Relaxed structures: I-42m Zr3GeO8(001) on P21/c TaON(100)

1 cell of Zr3GeO8(001) on 1 of TaON(100), with [100] along [010]; the film is strained by +3.3% and +0.4% in the plane and −0.9% along its normal. The learned potential PET-MAD placed the film on the substrate, for up to three pairs of terminations. DFT then relaxed up to 6 Å on each side of the interface, with the rest of the substrate held and the rest of the film rigid, and the same atoms of each slab alone.

The strained slab of I-42m Zr3GeO8(001) alone (4 Ge, 32 O and 12 Zr atoms), relaxed in r2SCAN+rVV10:
48
Lattice="5.0313 0 0 0 5.1739 0 0 0 33.6" pbc="T T F"
O 1.338 0.705 6.857
O 4.027 3.487 6.856
Zr 0.166 2.098 7.755
Zr 2.681 4.683 7.801
O 3.694 1.074 8.638
O 1.678 3.11 8.638
O 1.267 0.588 9.482
O 4.11 3.589 9.48
Zr 2.687 2.09 10.348
Ge 0.172 4.675 10.372
O 4.105 0.587 11.269
O 1.269 3.589 11.271
O 1.7 1.097 12.019
O 3.678 3.082 12.02
Zr 2.692 4.68 12.912
Zr 0.176 2.093 12.979
O 4.222 0.504 13.882
O 1.161 3.681 13.882
O 1.623 1 14.604
O 3.76 3.184 14.605
Ge 2.692 2.091 15.533
Zr 0.176 4.678 15.533
O 3.789 1.029 16.462
O 1.59 3.149 16.462
O 1.166 0.493 17.185
O 4.213 3.684 17.185
Zr 0.176 2.093 18.09
Zr 2.692 4.68 18.156
O 3.676 1.094 19.06
O 1.706 3.091 19.06
O 1.244 0.597 19.782
O 4.139 3.587 19.782
Zr 2.692 2.091 20.711
Ge 0.176 4.678 20.711
O 4.105 0.562 21.64
O 1.274 3.616 21.64
O 1.703 1.113 22.405
O 3.68 3.067 22.406
Zr 2.695 4.681 23.261
Zr 0.179 2.097 23.377
O 4.229 0.483 24.185
O 1.155 3.713 24.184
O 1.565 1.024 25.139
O 3.818 3.179 25.136
Zr 0.177 4.686 25.834
Ge 2.692 2.1 26.08
O 3.843 0.892 26.755
O 1.541 3.312 26.754

The interface (4 Ge, 16 N, 48 O, 16 Ta and 12 Zr atoms), relaxed in r2SCAN+rVV10:
96
Lattice="5.0313 0 0 0 5.1739 0 0 0 53.76" pbc="T T F"
O 1.169 0.209 7.083
O 1.349 2.797 7.083
Ta 2.158 1.401 8.225
Ta 0.357 3.987 8.229
N 3.767 0.172 8.816
N 3.779 2.757 8.819
N 1.295 0.059 9.57
N 1.22 2.645 9.571
Ta 4.754 1.399 10.185
Ta 2.793 3.986 10.183
O 3.395 2.288 11.311
O 4.152 4.875 11.31
O 0.858 1.373 11.964
O 1.659 3.96 11.962
Ta 2.291 2.242 13.068
Ta 0.225 4.829 13.068
N 3.742 0.995 13.799
N 3.805 3.582 13.799
N 1.29 0.886 14.358
N 1.226 3.473 14.358
Ta 4.807 2.226 15.089
Ta 2.74 4.813 15.089
O 4.168 0.496 16.213
O 3.379 3.083 16.213
O 0.864 2.208 16.831
O 1.652 4.795 16.831
Ta 0.225 0.478 17.956
Ta 2.291 3.065 17.956
N 3.742 1.818 18.687
N 3.805 4.405 18.687
N 1.29 1.709 19.246
N 1.226 4.296 19.246
Ta 2.74 0.463 19.977
Ta 4.807 3.049 19.977
O 4.175 1.31 21.095
O 3.378 3.9 21.1
O 1.656 0.444 21.724
O 0.865 3.034 21.722
Ta 0.228 1.307 22.841
Ta 2.293 3.885 22.847
N 3.727 2.611 23.537
N 3.815 0.037 23.568
N 1.294 2.543 24.137
N 1.224 5.142 24.151
Ta 4.79 3.886 24.837
Ta 2.739 1.275 24.853
O 4.247 2.134 25.915
O 3.226 4.521 25.936
O 1.992 1.616 26.712
O 0.473 4.186 26.755
Ge 1.085 0.421 27.63
Zr 3.601 3.122 27.636
O 4.881 1.414 28.426
O 2.249 4.665 28.616
O 2.581 2.146 29.269
O 4.645 4.072 29.275
Zr 3.706 0.589 30.129
Zr 1.22 3.272 30.294
O 0.141 1.679 31.104
O 2.135 4.885 31.171
O 2.543 2.251 31.886
O 4.725 4.387 31.86
Zr 1.129 0.73 32.792
Ge 3.644 3.317 32.792
O 4.742 2.256 33.721
O 2.542 4.375 33.721
O 2.119 1.719 34.444
O 0.135 4.91 34.444
Zr 1.129 3.319 35.349
Zr 3.645 0.733 35.415
O 4.629 2.321 36.319
O 2.659 4.317 36.319
O 2.197 1.823 37.041
O 0.06 4.813 37.041
Ge 1.129 0.731 37.97
Zr 3.645 3.317 37.97
O 0.027 1.788 38.899
O 2.226 4.843 38.899
O 2.65 2.323 39.621
O 4.634 4.306 39.622
Zr 3.645 0.732 40.527
Zr 1.129 3.32 40.593
O 0.144 1.73 41.497
O 2.114 4.908 41.497
O 2.556 2.221 42.237
O 4.735 4.415 42.238
Ge 3.645 3.317 43.137
Zr 1.13 0.73 43.165
O 4.748 2.242 44.031
O 2.545 4.393 44.034
O 2.145 1.746 44.87
O 0.119 4.885 44.871
Zr 1.133 3.317 45.705
Zr 3.649 0.73 45.761
O 4.828 2.115 46.666
O 2.463 4.523 46.666

The strained slab of I-42m Zr3GeO8(001) alone (4 Ge, 32 O and 12 Zr atoms), relaxed in r2SCAN+rVV10:
48
Lattice="5.0313 0 0 0 5.1739 0 0 0 33.6" pbc="T T F"
O 2.359 2.308 6.849
O 0.066 5.046 6.871
Ge 1.214 1.085 7.513
Zr 3.716 3.653 7.779
O 2.38 0.033 8.425
O 0.117 2.164 8.488
O 2.719 2.637 9.444
O 4.668 4.555 9.444
Zr 3.532 0.921 10.225
Zr 1.032 3.388 10.357
O 0.132 1.741 11.19
O 2.125 4.964 11.189
O 2.562 2.228 11.973
O 4.786 4.352 12.014
Zr 1.134 0.715 12.887
Ge 3.65 3.302 12.887
O 4.747 2.241 13.816
O 2.548 4.36 13.816
O 2.124 1.704 14.538
O 0.14 4.895 14.538
Zr 1.134 3.304 15.444
Zr 3.65 0.718 15.51
O 4.635 2.306 16.414
O 2.665 4.302 16.414
O 2.202 1.808 17.136
O 0.065 4.798 17.136
Ge 1.134 0.716 18.065
Zr 3.65 3.302 18.064
O 0.032 1.773 18.994
O 2.232 4.828 18.994
O 2.655 2.308 19.716
O 4.64 4.292 19.716
Zr 3.65 0.717 20.622
Zr 1.134 3.305 20.688
O 0.149 1.715 21.591
O 2.119 4.893 21.592
O 2.562 2.206 22.332
O 4.74 4.4 22.332
Ge 3.65 3.302 23.231
Zr 1.135 0.715 23.259
O 4.753 2.227 24.126
O 2.55 4.378 24.128
O 2.15 1.731 24.965
O 0.125 4.87 24.965
Zr 1.138 3.302 25.8
Zr 3.654 0.715 25.856
O 4.833 2.1 26.76
O 2.469 4.508 26.761
